Relaxed crystal structures

CdInAsTe (Pmn21), relaxed in r2SCAN+rVV10:
{"group": "Pmn2_1", "cell": {"a": 4.406, "b": 8.99, "c": 6.296}, "sites": [["Cd", "2a", 0, 0.1455, 0], ["In", "2a", 0, 0.6031, 0.0273], ["As", "2a", 0, 0.3807, 0.7577], ["Te", "2a", 0, 0.8695, 0.7794]]}

Zr3Pd3CdAs2 (Imm2), relaxed in r2SCAN+rVV10:
{"group": "Imm2", "cell": {"a": 4.387, "b": 13.133, "c": 6.149}, "sites": [["Cd", "2a", 0, 0, 0], ["As", "4d", 0, 0.3318, 0.0078], ["Zr", "2a", 0, 0, 0.4937], ["Zr", "4d", 0, 0.3387, 0.509], ["Pd", "4d", 0, 0.1718, 0.2642], ["Pd", "2b", 0, 0.5, 0.2344]]}

Cd2InAsTe2 (Pmn21), relaxed in r2SCAN+rVV10:
{"group": "Pmn2_1", "cell": {"a": 4.46, "b": 13.665, "c": 6.354}, "sites": [["Cd", "2a", 0, 0.0858, 0.015], ["Cd", "2a", 0, 0.7316, -0.0016], ["In", "2a", 0, 0.4327, 0.0271], ["As", "2a", 0, 0.5776, 0.7546], ["Te", "2a", 0, 0.9121, 0.7802], ["Te", "2a", 0, 0.2594, 0.7732]]}

CdIn3As3Te (R3m), relaxed in r2SCAN+rVV10:
{"group": "R3m", "cell": {"a": 8.797, "c": 10.647}, "sites": [["Cd", "3a", 0, 0, -0.017], ["Te", "3a", 0, 0, 0.2488], ["In", "9b", 0.1774, 0.8226, 0.3356], ["As", "9b", 0.8343, 0.1657, 0.9161]]}
